Relaxed structures from a DFT study of Al at the Σ11 (113)[1-10] symmetric tilt grain boundary in fcc Rh

They can include metastable forms and reference structures, such as a clean host or a free molecule. Learned potentials proposed many of the starting structures, and made any amorphous part.

A periodic cell (AlRh167), relaxed in r2SCAN with the first 21 atoms held:
168
Lattice="9.4061 4.4566 0 0 8.9132 0 0 0 27.7499" pbc="T T T"
Rh 1.344 3.24 0
Rh 4.031 3.24 0
Rh 6.719 3.24 0
Rh 0 7.696 0
Rh 2.687 7.696 0
Rh 5.375 7.696 0
Rh 8.062 7.696 0
Rh 0 1.211 1.266
Rh 1.344 5.667 1.266
Rh 4.031 5.668 1.266
Rh 6.719 5.668 1.266
Rh 2.687 10.124 1.266
Rh 5.375 10.124 1.266
Rh 8.062 10.124 1.266
Rh 0 1.211 26.484
Rh 1.344 5.667 26.484
Rh 4.031 5.668 26.484
Rh 6.719 5.668 26.484
Rh 2.687 10.124 26.484
Rh 5.375 10.124 26.484
Rh 8.062 10.124 26.484
Rh 2.686 3.65 2.326
Rh 5.373 3.651 2.327
Rh 1.342 8.106 2.327
Rh 4.03 8.106 2.326
Rh 6.717 8.108 2.327
Rh 9.404 8.107 2.326
Rh 8.06 12.562 2.326
Rh 1.343 1.629 3.507
Rh 2.687 6.085 3.508
Rh 5.376 6.087 3.51
Rh 8.061 6.086 3.507
Rh 4.031 10.543 3.507
Rh 6.716 10.544 3.51
Rh 9.405 10.542 3.508
Rh 1.342 4.053 4.647
Rh 4.029 4.054 4.646
Rh 6.717 4.053 4.646
Rh 2.686 8.509 4.646
Rh 5.373 8.51 4.646
Rh 8.062 8.511 4.645
Rh 9.405 12.966 4.646
Rh -0.001 2.029 5.79
Rh 2.683 2.029 5.79
Rh 1.341 6.485 5.793
Rh 4.029 6.485 5.792
Rh 6.719 6.486 5.796
Rh 5.369 10.943 5.796
Rh 8.059 10.942 5.792
Rh 2.685 4.46 6.941
Rh 5.374 4.462 6.939
Rh 8.063 4.46 6.935
Rh 1.342 8.919 6.942
Rh 4.027 8.917 6.935
Rh 6.716 8.918 6.938
Rh 9.404 8.917 6.941
Rh 1.343 2.44 8.091
Rh 4.038 2.435 8.073
Rh 2.688 6.892 8.085
Rh 5.374 6.891 8.085
Rh 8.053 6.891 8.072
Rh 6.717 11.348 8.085
Rh 9.403 11.349 8.085
Rh 0.002 0.418 9.231
Rh 1.342 4.872 9.242
Rh 4.028 4.869 9.233
Rh 6.718 4.865 9.234
Rh 2.681 9.331 9.231
Rh 5.371 9.322 9.234
Rh 8.062 9.325 9.233
Rh 0.005 2.839 10.368
Rh 2.678 2.839 10.368
Rh 5.367 2.84 10.368
Rh 1.342 7.28 10.373
Rh 4.028 7.304 10.363
Rh 6.721 7.297 10.368
Rh 8.06 11.761 10.362
Rh 8.069 5.282 11.546
Rh 4.02 9.738 11.546
Rh 1.341 0.822 11.559
Rh 0 5.266 11.56
Rh 2.682 5.265 11.56
Rh 5.368 5.274 11.552
Rh 6.721 9.73 11.552
Al 1.341 3.243 12.61
Rh 4.029 3.244 12.61
Rh 6.727 3.257 12.607
Rh 2.686 7.713 12.614
Rh 5.36 7.714 12.607
Rh 8.059 7.701 12.609
Rh 9.401 12.17 12.614
Rh 1.339 5.683 13.878
Rh 4.026 5.673 13.87
Rh 6.713 5.684 13.875
Rh 9.389 5.702 13.866
Rh 5.37 10.141 13.875
Rh 8.058 10.129 13.87
Rh 2.695 10.16 13.865
Rh 1.34 3.283 15.102
Rh 4.03 3.262 15.144
Rh 6.72 3.257 15.141
Rh 2.685 7.716 15.143
Rh 5.366 7.714 15.141
Rh 8.055 7.719 15.144
Rh 9.4 12.172 15.144
Rh 1.341 0.832 16.177
Rh 0.002 5.276 16.197
Rh 2.681 5.276 16.198
Rh 5.374 5.279 16.2
Rh 8.064 5.278 16.201
Rh 4.025 9.734 16.2
Rh 6.715 9.735 16.199
Rh 2.686 2.837 17.384
Rh 5.374 2.841 17.378
Rh 1.341 7.296 17.38
Rh 4.028 7.297 17.383
Rh 6.714 7.298 17.378
Rh 9.401 7.294 17.385
Rh 8.059 11.754 17.383
Rh 0 0.414 18.517
Rh 1.341 4.871 18.519
Rh 4.029 4.872 18.519
Rh 6.716 4.872 18.521
Rh 2.682 9.327 18.517
Rh 5.372 9.329 18.522
Rh 8.06 9.329 18.519
Rh 1.342 2.441 19.662
Rh 4.028 2.441 19.661
Rh 2.686 6.897 19.665
Rh 5.374 6.897 19.666
Rh 8.063 6.898 19.661
Rh 6.716 11.353 19.666
Rh 9.404 11.354 19.666
Rh 2.685 4.464 20.812
Rh 5.373 4.464 20.811
Rh 8.06 4.464 20.812
Rh 1.341 8.92 20.811
Rh 4.029 8.92 20.811
Rh 6.716 8.921 20.811
Rh 9.404 8.921 20.812
Rh 2.684 2.03 21.958
Rh 1.341 6.487 21.958
Rh 4.028 6.487 21.959
Rh 6.718 6.488 21.956
Rh 9.404 6.487 21.958
Rh 5.37 10.945 21.955
Rh 8.059 10.943 21.959
Rh 1.342 4.056 23.103
Rh 4.029 4.056 23.103
Rh 6.717 4.056 23.102
Rh 2.685 8.513 23.103
Rh 5.372 8.513 23.102
Rh 8.06 8.513 23.103
Rh 9.404 12.969 23.103
Rh 1.342 1.631 24.242
Rh 2.686 6.087 24.243
Rh 5.373 6.087 24.244
Rh 8.06 6.087 24.242
Rh 4.03 10.544 24.243
Rh 6.717 10.543 24.244
Rh 9.404 10.544 24.243
Rh 2.686 3.65 25.424
Rh 5.373 3.65 25.424
Rh 1.341 8.106 25.424
Rh 4.029 8.106 25.423
Rh 6.716 8.106 25.424
Rh 9.403 8.106 25.424
Rh 8.06 12.563 25.424

A periodic cell (AlRh167), relaxed in r2SCAN with the first 21 atoms held:
168
Lattice="9.4061 4.4566 0 0 8.9132 0 0 0 27.7499" pbc="T T T"
Rh 1.344 3.24 0
Rh 4.031 3.24 0
Rh 6.719 3.24 0
Rh 0 7.696 0
Rh 2.687 7.696 0
Rh 5.375 7.696 0
Rh 8.062 7.696 0
Rh 0 1.211 1.266
Rh 1.344 5.667 1.266
Rh 4.031 5.668 1.266
Rh 6.719 5.668 1.266
Rh 2.687 10.124 1.266
Rh 5.375 10.124 1.266
Rh 8.062 10.124 1.266
Rh 0 1.211 26.484
Rh 1.344 5.667 26.484
Rh 4.031 5.668 26.484
Rh 6.719 5.668 26.484
Rh 2.687 10.124 26.484
Rh 5.375 10.124 26.484
Rh 8.062 10.124 26.484
Rh 2.686 3.65 2.326
Rh 5.373 3.651 2.325
Rh 1.343 8.106 2.325
Rh 4.029 8.106 2.325
Rh 6.717 8.107 2.325
Rh 9.405 8.108 2.325
Rh 8.061 12.563 2.325
Rh 1.344 1.63 3.505
Rh 2.687 6.086 3.508
Rh 5.375 6.085 3.507
Rh 8.066 6.087 3.51
Rh 4.03 10.543 3.505
Rh 6.714 10.543 3.51
Rh 9.404 10.542 3.507
Rh 1.342 4.053 4.648
Rh 4.03 4.053 4.649
Rh 6.719 4.053 4.645
Rh 0.001 8.51 4.643
Rh 2.686 8.511 4.649
Rh 5.372 8.51 4.643
Rh 8.06 8.51 4.646
Rh 2.685 2.033 5.792
Rh 1.34 6.485 5.792
Rh 4.03 6.485 5.791
Rh 6.716 6.484 5.79
Rh 9.398 6.484 5.781
Rh 5.378 10.941 5.781
Rh 8.06 10.94 5.791
Rh 2.686 4.465 6.946
Rh 5.375 4.462 6.941
Rh 8.064 4.46 6.943
Rh 1.346 8.925 6.938
Rh 4.026 8.925 6.938
Rh 6.714 8.916 6.943
Rh 9.404 8.918 6.941
Rh 1.346 2.438 8.091
Rh 4.027 2.438 8.091
Rh 2.687 6.882 8.08
Rh 5.376 6.906 8.077
Rh 8.065 6.897 8.082
Rh 6.715 11.354 8.082
Rh 9.404 11.363 8.077
Rh 0.005 0.422 9.23
Rh 1.349 4.862 9.235
Rh 4.023 4.862 9.235
Rh 6.715 4.872 9.229
Rh 2.686 9.332 9.24
Rh 5.366 9.335 9.23
Rh 8.063 9.329 9.23
Rh 0.005 2.839 10.365
Al 2.685 2.838 10.355
Rh 5.365 2.839 10.365
Rh 1.342 7.295 10.367
Rh 4.028 7.295 10.367
Rh 6.702 7.295 10.367
Rh 8.075 11.752 10.368
Rh 1.346 0.827 11.547
Rh 0.005 5.263 11.546
Rh 2.685 5.267 11.546
Rh 5.367 5.263 11.546
Rh 8.063 5.272 11.548
Rh 4.026 9.741 11.547
Rh 6.715 9.728 11.547
Rh 1.347 3.258 12.598
Rh 4.023 3.258 12.597
Rh 6.716 3.252 12.607
Rh 2.685 7.728 12.612
Rh 5.372 7.701 12.613
Rh 8.059 7.709 12.607
Rh 9.404 12.158 12.613
Rh 1.343 5.678 13.874
Rh 4.024 5.678 13.873
Rh 6.71 5.689 13.866
Rh 9.4 5.689 13.872
Rh 2.684 10.134 13.861
Rh 5.373 10.146 13.872
Rh 8.063 10.146 13.865
Rh 1.343 3.25 15.144
Rh 4.026 3.25 15.144
Rh 6.715 3.255 15.141
Rh 2.684 7.706 15.14
Rh 5.372 7.713 15.141
Rh 8.06 7.712 15.14
Rh 9.403 12.169 15.141
Rh 1.34 0.816 16.197
Rh 2.686 5.273 16.198
Rh 5.373 5.272 16.199
Rh 8.059 5.272 16.197
Rh 4.032 9.73 16.197
Rh 6.719 9.729 16.197
Rh 9.405 9.729 16.199
Rh 2.685 2.84 17.377
Rh 5.375 2.835 17.381
Rh 1.342 7.293 17.38
Rh 4.029 7.294 17.379
Rh 6.716 7.292 17.381
Rh 9.402 7.291 17.381
Rh 8.06 11.749 17.381
Rh 1.341 4.869 18.52
Rh 4.03 4.869 18.52
Rh 6.717 4.867 18.52
Rh 9.404 4.868 18.52
Rh 2.686 9.325 18.519
Rh 5.373 9.324 18.52
Rh 8.06 9.324 18.52
Rh 1.344 2.438 19.662
Rh 4.029 2.438 19.662
Rh 2.686 6.895 19.665
Rh 5.374 6.894 19.665
Rh 8.062 6.893 19.666
Rh 6.717 11.35 19.667
Rh 9.404 11.35 19.666
Rh 2.686 4.461 20.811
Rh 5.373 4.46 20.811
Rh 8.061 4.461 20.812
Rh 1.342 8.918 20.811
Rh 4.03 8.918 20.811
Rh 6.717 8.918 20.812
Rh 9.405 8.917 20.811
Rh 2.685 2.029 21.957
Rh 1.341 6.485 21.957
Rh 4.029 6.485 21.958
Rh 6.716 6.485 21.958
Rh 9.403 6.485 21.959
Rh 5.373 10.941 21.959
Rh 8.06 10.941 21.959
Rh 1.342 4.055 23.103
Rh 4.03 4.054 23.103
Rh 6.717 4.054 23.103
Rh 2.686 8.511 23.102
Rh 5.373 8.511 23.103
Rh 8.061 8.511 23.103
Rh 9.405 12.967 23.103
Rh 1.343 1.629 24.243
Rh 2.686 6.086 24.243
Rh 5.374 6.086 24.243
Rh 8.061 6.086 24.243
Rh 4.03 10.543 24.243
Rh 6.718 10.543 24.243
Rh 9.405 10.543 24.243
Rh 2.685 3.649 25.424
Rh 5.372 3.649 25.424
Rh 1.342 8.106 25.424
Rh 4.029 8.106 25.424
Rh 6.716 8.106 25.425
Rh 9.404 8.106 25.424
Rh 8.06 12.562 25.425

A periodic cell (AlRh167), relaxed in r2SCAN with the first 21 atoms held:
168
Lattice="9.4061 4.4566 0 0 8.9132 0 0 0 27.7499" pbc="T T T"
Rh 1.344 3.24 0
Rh 4.031 3.24 0
Rh 6.719 3.24 0
Rh 0 7.696 0
Rh 2.687 7.696 0
Rh 5.375 7.696 0
Rh 8.062 7.696 0
Rh 0 1.211 1.266
Rh 1.344 5.667 1.266
Rh 4.031 5.668 1.266
Rh 6.719 5.668 1.266
Rh 2.687 10.124 1.266
Rh 5.375 10.124 1.266
Rh 8.062 10.124 1.266
Rh 0 1.211 26.484
Rh 1.344 5.667 26.484
Rh 4.031 5.668 26.484
Rh 6.719 5.668 26.484
Rh 2.687 10.124 26.484
Rh 5.375 10.124 26.484
Rh 8.062 10.124 26.484
Rh 2.686 3.65 2.326
Rh 5.375 3.651 2.328
Rh 1.342 8.107 2.325
Rh 4.029 8.107 2.325
Rh 6.716 8.108 2.329
Rh 9.404 8.107 2.326
Rh 8.061 12.563 2.325
Rh 1.343 1.629 3.508
Rh 0 6.086 3.506
Rh 2.686 6.086 3.506
Rh 5.374 6.087 3.506
Rh 8.062 6.087 3.506
Rh 4.03 10.543 3.506
Rh 6.718 10.543 3.507
Rh 1.342 4.054 4.647
Rh 4.03 4.053 4.646
Rh 6.721 4.055 4.649
Rh 0 8.511 4.644
Rh 2.685 8.51 4.644
Rh 5.37 8.511 4.649
Rh 8.061 8.51 4.646
Rh 2.685 2.029 5.793
Rh 1.342 6.487 5.793
Rh 4.027 6.486 5.789
Rh 6.715 6.487 5.79
Rh 9.403 6.485 5.793
Rh 5.374 10.944 5.79
Rh 8.061 10.943 5.788
Rh 2.688 4.461 6.938
Rh 5.373 4.461 6.937
Rh 8.054 4.461 6.927
Rh 1.342 8.921 6.94
Rh 4.036 8.917 6.927
Rh 6.717 8.918 6.938
Rh 9.402 8.918 6.938
Rh 1.343 2.442 8.089
Rh 4.033 2.437 8.085
Rh 0 6.901 8.081
Rh 2.686 6.901 8.081
Rh 5.373 6.891 8.091
Rh 8.059 6.893 8.084
Rh 6.719 11.348 8.09
Rh 0.004 0.418 9.234
Rh 1.342 4.866 9.227
Rh 4.029 4.88 9.226
Rh 6.721 4.873 9.231
Rh 2.679 9.331 9.234
Rh 5.368 9.329 9.231
Rh 8.061 9.337 9.226
Rh 2.684 2.83 10.367
Rh 5.373 2.841 10.37
Rh 1.342 7.3 10.371
Rh 4.019 7.303 10.371
Rh 6.716 7.298 10.37
Rh 9.405 7.286 10.368
Rh 8.07 11.76 10.372
Al 1.341 0.825 11.548
Rh 8.07 5.274 11.549
Rh 0.001 5.275 11.552
Rh 2.682 5.274 11.552
Rh 5.356 5.276 11.552
Rh 4.019 9.732 11.55
Rh 6.733 9.733 11.552
Rh 1.34 3.236 12.598
Rh 4.021 3.25 12.606
Rh 6.719 3.258 12.608
Rh 0.005 7.727 12.605
Rh 2.676 7.727 12.604
Rh 5.369 7.715 12.607
Rh 8.066 7.706 12.606
Rh 0.002 1.234 13.877
Rh 1.339 5.694 13.876
Rh 4.026 5.672 13.885
Rh 6.719 5.683 13.875
Rh 2.677 10.146 13.876
Rh 5.365 10.14 13.875
Rh 8.059 10.129 13.885
Rh 1.34 3.25 15.138
Rh 4.03 3.262 15.137
Rh 6.717 3.257 15.137
Rh 2.684 7.718 15.135
Rh 5.368 7.714 15.137
Rh 8.056 7.717 15.138
Rh 9.402 12.175 15.135
Rh 1.342 0.822 16.198
Rh 0 5.277 16.197
Rh 2.684 5.277 16.197
Rh 5.373 5.275 16.2
Rh 8.057 5.276 16.207
Rh 4.032 9.733 16.206
Rh 6.717 9.732 16.2
Rh 2.685 2.838 17.381
Rh 5.375 2.84 17.38
Rh 1.341 7.294 17.381
Rh 4.027 7.294 17.38
Rh 6.713 7.296 17.38
Rh 9.403 7.295 17.382
Rh 8.061 11.75 17.38
Rh 1.341 4.87 18.52
Rh 4.028 4.87 18.521
Rh 6.718 4.871 18.517
Rh 9.405 4.869 18.522
Rh 2.684 9.326 18.521
Rh 5.37 9.328 18.517
Rh 8.06 9.327 18.521
Rh 1.343 2.44 19.665
Rh 4.029 2.439 19.665
Rh 2.686 6.897 19.666
Rh 5.373 6.897 19.665
Rh 8.061 6.896 19.665
Rh 6.717 11.353 19.666
Rh 9.405 11.353 19.666
Rh 2.686 4.463 20.812
Rh 5.373 4.463 20.81
Rh 8.06 4.463 20.813
Rh 1.341 8.919 20.814
Rh 4.029 8.919 20.812
Rh 6.716 8.92 20.81
Rh 9.403 8.919 20.812
Rh 2.685 2.03 21.958
Rh 1.341 6.486 21.958
Rh 4.029 6.486 21.958
Rh 6.716 6.487 21.958
Rh 9.403 6.487 21.958
Rh 5.372 10.943 21.958
Rh 8.059 10.943 21.957
Rh 1.342 4.055 23.104
Rh 4.029 4.055 23.104
Rh 6.716 4.056 23.102
Rh 2.686 8.512 23.104
Rh 5.373 8.513 23.102
Rh 8.061 8.512 23.104
Rh 9.404 12.969 23.104
Rh 1.342 1.63 24.243
Rh 2.686 6.087 24.243
Rh 5.373 6.087 24.243
Rh 8.06 6.087 24.243
Rh 4.03 10.543 24.243
Rh 6.717 10.544 24.242
Rh 9.405 10.543 24.244
Rh 2.686 3.649 25.424
Rh 5.373 3.65 25.424
Rh 1.341 8.106 25.424
Rh 4.029 8.106 25.425
Rh 6.716 8.106 25.424
Rh 9.404 8.106 25.424
Rh 8.06 12.563 25.424

A periodic cell (AlRh167), relaxed in r2SCAN with the first 21 atoms held:
168
Lattice="9.4061 4.4566 0 0 8.9132 0 0 0 27.7499" pbc="T T T"
Rh 1.344 3.24 0
Rh 4.031 3.24 0
Rh 6.719 3.24 0
Rh 0 7.696 0
Rh 2.687 7.696 0
Rh 5.375 7.696 0
Rh 8.062 7.696 0
Rh 0 1.211 1.266
Rh 1.344 5.667 1.266
Rh 4.031 5.668 1.266
Rh 6.719 5.668 1.266
Rh 2.687 10.124 1.266
Rh 5.375 10.124 1.266
Rh 8.062 10.124 1.266
Rh 0 1.211 26.484
Rh 1.344 5.667 26.484
Rh 4.031 5.668 26.484
Rh 6.719 5.668 26.484
Rh 2.687 10.124 26.484
Rh 5.375 10.124 26.484
Rh 8.062 10.124 26.484
Rh 2.686 3.65 2.325
Rh 5.373 3.649 2.324
Rh 1.342 8.106 2.326
Rh 4.03 8.106 2.326
Rh 6.717 8.107 2.327
Rh 9.405 8.106 2.324
Rh 8.061 12.563 2.327
Rh 1.343 1.629 3.507
Rh 2.687 6.084 3.508
Rh 5.375 6.084 3.507
Rh 8.062 6.086 3.508
Rh 4.031 10.542 3.507
Rh 6.719 10.542 3.508
Rh 9.405 10.541 3.508
Rh 1.342 4.051 4.646
Rh 4.032 4.051 4.646
Rh 6.72 4.053 4.647
Rh 0 8.508 4.646
Rh 2.687 8.508 4.645
Rh 5.374 8.508 4.646
Rh 8.06 8.509 4.647
Rh 2.686 2.026 5.791
Rh 1.343 6.482 5.791
Rh 4.029 6.483 5.791
Rh 6.717 6.484 5.792
Rh 9.405 6.484 5.791
Rh 5.373 10.94 5.791
Rh 8.061 10.941 5.792
Rh 2.687 4.458 6.938
Rh 5.375 4.457 6.937
Rh 8.065 4.459 6.942
Rh 1.344 8.915 6.936
Rh 4.03 8.915 6.936
Rh 6.715 8.916 6.941
Rh 9.405 8.914 6.937
Rh 1.343 2.433 8.084
Rh 4.033 2.433 8.084
Rh 0.001 6.89 8.08
Rh 2.688 6.892 8.086
Rh 5.375 6.89 8.08
Rh 8.061 6.891 8.085
Rh 6.72 11.347 8.085
Rh 1.342 4.865 9.227
Rh 4.033 4.865 9.227
Rh 6.719 4.864 9.228
Rh 9.401 4.866 9.223
Rh 2.687 9.325 9.231
Rh 5.379 9.322 9.223
Rh 8.062 9.32 9.229
Rh 0.002 2.835 10.373
Rh 2.687 2.828 10.37
Rh 5.372 2.835 10.373
Rh 1.348 7.294 10.37
Rh 4.026 7.294 10.37
Rh 6.715 7.286 10.374
Rh 8.065 11.743 10.374
Rh 2.688 5.254 11.536
Rh 5.379 5.279 11.54
Rh 8.068 5.271 11.55
Rh 6.714 9.728 11.55
Rh 9.402 9.736 11.539
Rh 1.346 0.815 11.564
Rh 4.029 9.728 11.563
Rh 1.358 3.255 12.613
Rh 4.014 3.256 12.612
Rh 6.713 3.252 12.61
Rh 0.005 7.713 12.611
Rh 2.687 7.707 12.62
Rh 5.368 7.713 12.611
Rh 8.066 7.708 12.61
Rh 1.334 5.673 13.873
Rh 4.036 5.673 13.873
Rh 6.707 5.675 13.874
Rh 9.399 5.69 13.873
Al 2.685 10.098 13.874
Rh 5.377 10.146 13.874
Rh 8.07 10.132 13.873
Rh 1.358 3.254 15.137
Rh 4.013 3.255 15.137
Rh 6.713 3.251 15.14
Rh 0.004 7.712 15.139
Rh 2.686 7.705 15.13
Rh 5.368 7.712 15.139
Rh 8.065 7.707 15.14
Rh 1.347 0.816 16.184
Rh 2.688 5.255 16.212
Rh 5.38 5.279 16.209
Rh 8.068 5.272 16.199
Rh 4.029 9.728 16.185
Rh 6.714 9.729 16.199
Rh 9.403 9.736 16.209
Rh 0.002 2.834 17.376
Rh 2.687 2.828 17.379
Rh 5.372 2.834 17.376
Rh 1.348 7.293 17.379
Rh 4.026 7.293 17.379
Rh 6.715 7.286 17.375
Rh 8.066 11.743 17.375
Rh 1.342 4.863 18.522
Rh 4.033 4.863 18.523
Rh 6.719 4.862 18.521
Rh 9.401 4.864 18.527
Rh 2.687 9.323 18.518
Rh 5.379 9.321 18.526
Rh 8.062 9.318 18.521
Rh 1.343 2.433 19.665
Rh 4.033 2.433 19.665
Rh 0.001 6.89 19.669
Rh 2.688 6.892 19.663
Rh 5.374 6.891 19.669
Rh 8.061 6.891 19.664
Rh 6.72 11.348 19.664
Rh 2.687 4.457 20.812
Rh 5.375 4.457 20.813
Rh 8.065 4.459 20.808
Rh 1.344 8.915 20.814
Rh 4.03 8.915 20.813
Rh 6.715 8.916 20.808
Rh 9.405 8.914 20.812
Rh 2.686 2.025 21.959
Rh 1.343 6.481 21.959
Rh 4.029 6.481 21.959
Rh 6.717 6.482 21.958
Rh 9.405 6.483 21.959
Rh 5.373 10.939 21.959
Rh 8.061 10.939 21.958
Rh 1.342 4.052 23.103
Rh 4.032 4.052 23.103
Rh 6.72 4.053 23.102
Rh 0 8.509 23.103
Rh 2.687 8.508 23.104
Rh 5.374 8.509 23.103
Rh 8.06 8.51 23.102
Rh 1.343 1.628 24.243
Rh 2.687 6.084 24.243
Rh 5.375 6.084 24.243
Rh 8.061 6.085 24.242
Rh 4.03 10.541 24.244
Rh 6.718 10.542 24.242
Rh 9.405 10.541 24.243
Rh 2.686 3.648 25.425
Rh 5.373 3.648 25.426
Rh 1.341 8.105 25.425
Rh 4.03 8.105 25.425
Rh 6.717 8.105 25.423
Rh 9.405 8.105 25.426
Rh 8.061 12.562 25.423

A slab (AlRh167), relaxed in r2SCAN with the first 21 atoms held:
168
Lattice="9.4061 4.4566 0 0 8.9132 0 0 0 39.15" pbc="T T F"
Rh 1.341 5.662 18.885
Rh 4.028 5.662 18.885
Rh 6.716 5.662 18.885
Rh 9.403 5.662 18.885
Rh 2.685 10.119 18.885
Rh 5.372 10.119 18.885
Rh 8.059 10.119 18.885
Rh 1.341 3.236 20.149
Rh 4.028 3.236 20.149
Rh 6.716 3.236 20.149
Rh 2.685 7.693 20.149
Rh 5.372 7.693 20.149
Rh 8.059 7.693 20.149
Rh 9.403 12.149 20.149
Rh 1.341 5.663 21.413
Rh 4.028 5.664 21.413
Rh 6.716 5.664 21.413
Rh 9.403 5.664 21.413
Rh 2.685 10.12 21.413
Rh 5.372 10.12 21.413
Rh 8.059 10.12 21.413
Rh 1.339 5.704 6.48
Rh 4.027 5.704 6.48
Rh 6.714 5.704 6.48
Rh 9.402 5.704 6.48
Rh 2.683 10.16 6.48
Rh 5.371 10.16 6.48
Rh 8.058 10.16 6.48
Rh 1.341 3.258 7.443
Rh 4.028 3.258 7.443
Rh 6.716 3.258 7.443
Rh 2.684 7.715 7.443
Rh 5.372 7.715 7.443
Rh 8.059 7.715 7.443
Rh 9.403 12.172 7.443
Rh 1.34 0.793 8.649
Rh 5.371 5.25 8.649
Rh 2.684 5.25 8.649
Rh 8.059 5.25 8.649
Rh 4.028 9.707 8.649
Rh 6.715 9.707 8.649
Rh 9.402 9.707 8.649
Rh 2.684 2.838 9.778
Rh 5.371 2.838 9.778
Rh 1.34 7.295 9.778
Rh 4.027 7.295 9.778
Rh 6.715 7.295 9.778
Rh 9.402 7.295 9.778
Rh 8.059 11.751 9.778
Rh 1.341 4.867 10.915
Rh 4.028 4.867 10.914
Rh 6.716 4.867 10.915
Rh 9.403 4.867 10.915
Rh 2.684 9.323 10.915
Rh 5.372 9.323 10.915
Rh 8.059 9.323 10.914
Rh 1.339 2.435 12.054
Rh 4.027 2.435 12.054
Rh 2.683 6.892 12.054
Rh 5.371 6.892 12.054
Rh 8.058 6.892 12.054
Rh 6.714 11.348 12.054
Rh 9.402 11.348 12.054
Rh 2.683 4.46 13.218
Rh 5.37 4.46 13.218
Rh 8.058 4.46 13.218
Rh 1.339 8.916 13.218
Rh 4.027 8.916 13.218
Rh 6.714 8.916 13.219
Rh 9.402 8.916 13.219
Rh 2.683 2.027 14.352
Rh 1.339 6.484 14.353
Rh 4.027 6.484 14.352
Rh 6.714 6.484 14.352
Rh 9.402 6.484 14.352
Rh 5.37 10.941 14.352
Rh 8.058 10.941 14.352
Rh 1.34 4.049 15.505
Rh 4.027 4.049 15.505
Rh 6.715 4.049 15.505
Rh 2.683 8.506 15.505
Rh 5.371 8.506 15.505
Rh 8.059 8.506 15.505
Rh 9.402 12.963 15.505
Rh 1.34 1.624 16.643
Rh 2.683 6.081 16.643
Rh 5.371 6.08 16.643
Rh 8.059 6.081 16.642
Rh 4.028 10.537 16.642
Rh 6.715 10.537 16.643
Rh 9.402 10.538 16.643
Rh 2.684 3.644 17.821
Rh 5.371 3.644 17.822
Rh 1.34 8.101 17.821
Rh 4.028 8.101 17.821
Rh 6.715 8.101 17.822
Rh 9.402 8.101 17.822
Rh 8.058 12.557 17.821
Rh 2.683 3.646 22.472
Rh 5.371 3.647 22.474
Rh 1.34 8.102 22.475
Rh 4.028 8.101 22.473
Rh 6.714 8.103 22.474
Rh 9.401 8.103 22.472
Rh 8.057 12.558 22.473
Rh 1.34 1.626 23.654
Rh 2.684 6.083 23.657
Rh 5.373 6.084 23.657
Rh 8.058 6.082 23.654
Rh 4.027 10.539 23.654
Rh 6.713 10.541 23.657
Rh 9.401 10.54 23.657
Rh 1.34 4.052 24.795
Rh 4.027 4.053 24.794
Rh 6.716 4.054 24.797
Rh 2.683 8.508 24.797
Rh 5.37 8.511 24.797
Rh 8.059 8.51 24.793
Rh 9.403 12.966 24.798
Rh 2.681 2.028 25.933
Rh 1.34 6.486 25.937
Rh 4.028 6.484 25.937
Rh 6.717 6.487 25.939
Rh 9.403 6.485 25.933
Rh 5.368 10.944 25.94
Rh 8.056 10.941 25.937
Rh 2.685 4.458 27.094
Rh 5.373 4.463 27.095
Rh 8.059 4.459 27.095
Rh 1.34 8.92 27.104
Rh 4.026 8.916 27.095
Rh 6.712 8.92 27.095
Rh 9.4 8.915 27.095
Rh 1.34 2.443 28.236
Rh 4.043 2.434 28.219
Rh 2.687 6.891 28.238
Rh 5.371 6.891 28.244
Rh 8.043 6.89 28.218
Rh 6.715 11.348 28.244
Rh 9.4 11.347 28.239
Rh 0.001 0.419 29.371
Rh 1.34 4.868 29.378
Rh 4.029 4.862 29.372
Rh 6.716 4.861 29.378
Rh 2.68 9.332 29.371
Rh 5.37 9.318 29.378
Rh 8.058 9.317 29.371
Rh 0 2.823 30.502
Rh 2.682 2.822 30.501
Rh 5.357 2.821 30.518
Rh 1.34 7.268 30.507
Rh 4.027 7.288 30.5
Rh 6.73 7.277 30.517
Rh 8.06 11.745 30.501
Rh 1.341 0.835 31.722
Rh 0.001 5.294 31.688
Rh 2.681 5.295 31.686
Rh 5.36 5.278 31.709
Rh 8.066 5.283 31.696
Rh 4.023 9.74 31.696
Rh 6.729 9.733 31.71
Al 1.341 3.29 32.623
Rh 4.02 3.265 32.693
Rh 6.722 3.278 32.673
Rh 2.69 7.737 32.682
Rh 5.364 7.735 32.673
Rh 8.065 7.721 32.694
Rh 9.396 12.194 32.683
